Relaxed structures: SrSn0.25Ti0.75O3/LaAlO3 on La0.5Y0.5Al0.5Sc0.5O3(001)

Each layer is strained to the substrate's lattice, and an alloy is one ordered cell. In a superlattice, the layers' middles were held while the interfaces relaxed.

Bulk SrSn0.25Ti0.75O3, strained in its (001) plane, started from a⁻a⁻c⁻ tilts (SrSn0.25Ti0.75O3), relaxed in r2SCAN:
{"group": "P-1", "cell": {"a": 5.477, "b": 5.477, "c": 8.016, "alpha": 90.0, "beta": 90.01, "gamma": 90.0}, "sites": [["O", "2i", 0.0001, 0.0007, 0.2566], ["O", "2i", 0.208, 0.6954, 0.0003], ["O", "2i", 0.2297, 0.2704, 0.5004], ["O", "2i", 0.2704, 0.7703, 0.4997], ["O", "2i", 0.3046, 0.208, 0.9996], ["O", "2i", 0.5, 0.4993, 0.2521], ["Sn", "1a", 0, 0, 0], ["Sr", "2i", 0.0001, 0.5, 0.7427], ["Sr", "2i", 0.4999, 0.0001, 0.2573], ["Ti", "1b", 0, 0, 0.5], ["Ti", "1e", 0.5, 0.5, 0], ["Ti", "1h", 0.5, 0.5, 0.5]]}

Bulk LaAlO3, strained in its (001) plane, started from a⁻a⁻c⁻ tilts (LaAlO3), relaxed in r2SCAN:
{"group": "C2/c", "cell": {"a": 9.251, "b": 5.477, "c": 5.477, "beta": 126.29}, "sites": [["Al", "4d", 0.25, 0.25, 0.5], ["La", "4e", 0, 0.2497, 0.75], ["O", "4e", 0, 0.2064, 0.25], ["O", "8f", 0.2279, 0.4989, 0.2268]]}

A superlattice of the two layers (11 Al, 11 La, 72 O, 3 Sn, 13 Sr and 10 Ti atoms), relaxed in r2SCAN:
120
Lattice="5.477 0 0 0 5.477 0 0.0001 -0.0011 46.5558" pbc="T T T"
O 4.089 1.314 0.092
O 4.171 4.083 0.089
La 2.732 0.003 1.825
La 0.001 2.741 1.826
O 0.213 5.474 1.836
O 2.534 2.737 1.864
O 4.138 1.4 3.552
O 4.077 4.137 3.553
Al 2.745 2.738 3.73
Al 5.472 5.476 3.707
O 1.402 1.337 3.868
O 1.339 4.075 3.869
O 5.242 0.002 5.582
La 0.002 2.732 5.582
O 2.973 2.74 5.588
La 2.74 5.47 5.582
O 1.37 1.369 7.291
O 1.369 4.107 7.291
Al 0 0 7.456
Al 2.739 2.739 7.456
O 4.108 1.37 7.621
O 4.107 4.108 7.621
O 0.239 0 9.32
La 2.736 0 9.32
La 0.002 2.739 9.32
O 2.5 2.738 9.32
O 4.108 1.37 11.019
O 4.107 4.108 11.019
Al 0 0 11.184
Al 2.739 2.739 11.184
O 1.37 1.369 11.349
O 1.369 4.107 11.349
La 2.741 0 13.048
O 5.238 0 13.048
O 2.977 2.739 13.048
La 5.475 2.738 13.048
O 1.355 1.383 14.751
O 1.38 4.121 14.757
Al 5.469 0.002 14.906
Al 2.745 2.74 14.907
O 4.092 1.356 15.061
O 4.117 4.1 15.062
O 0.204 0.006 16.765
La 2.734 0.006 16.783
La 0.009 2.744 16.758
O 2.536 2.734 16.762
O 4.147 1.422 18.526
O 4.082 4.127 18.501
Al 0.011 0.006 18.618
Al 2.718 2.743 18.624
O 1.374 1.369 18.74
O 1.314 4.055 18.738
Sr 2.733 0.015 20.447
La 5.453 2.755 20.395
O 5.339 5.453 20.5
O 2.885 2.745 20.556
O 1.106 1.695 22.406
Sn 5.473 0.001 22.526
Ti 2.754 2.739 22.503
O 1.67 4.335 22.484
O 3.791 1.126 22.608
O 4.374 3.775 22.576
O 2.677 2.733 24.548
O 0.067 0.012 24.574
Sr 0.009 2.721 24.593
Sr 2.738 5.457 24.605
O 4.211 1.463 26.505
Ti 2.734 2.728 26.519
O 4.01 4.201 26.496
Ti 0.004 5.469 26.53
O 1.478 1.255 26.555
O 1.265 3.996 26.55
O 2.755 2.739 28.511
Sr 5.473 2.732 28.469
Sr 2.743 5.469 28.47
O 5.458 5.473 28.471
Sn 0 0 30.524
O 3.809 1.139 30.524
O 1.14 1.668 30.523
Ti 2.739 2.738 30.524
O 4.337 3.808 30.524
O 1.668 4.337 30.523
O 2.738 2.738 32.545
O 0.001 -0.001 32.581
Sr 2.739 -0.001 32.586
Sr 0 2.738 32.586
Ti 0 -0.001 34.532
O 1.482 1.257 34.532
O 4.219 1.481 34.531
Ti 2.739 2.738 34.532
O 1.258 3.995 34.532
O 3.996 4.219 34.531
Sr 2.739 -0.001 36.477
O 5.476 -0.001 36.483
Sr 0 2.738 36.477
O 2.739 2.738 36.519
O 1.138 1.675 38.526
Ti 2.732 2.741 38.516
O 1.675 4.341 38.525
Sn 0.002 0.001 38.565
O 3.807 1.144 38.557
O 4.335 3.808 38.555
O 0.049 -0.001 40.617
Sr 2.735 0.007 40.627
Sr 0.003 2.743 40.628
O 2.693 2.741 40.577
O 4.21 1.482 42.523
Ti 2.745 2.743 42.506
O 3.994 4.217 42.525
Ti 5.468 0.004 42.642
O 1.473 1.273 42.629
O 1.266 4.003 42.632
Sr 2.733 0 44.537
Sr 0.001 2.739 44.539
O 2.854 2.738 44.54
O 5.372 0.002 44.557
O 1.316 1.398 46.418
Ti 2.714 2.741 46.428
O 1.405 4.167 46.417
Al 0.01 0.001 46.48
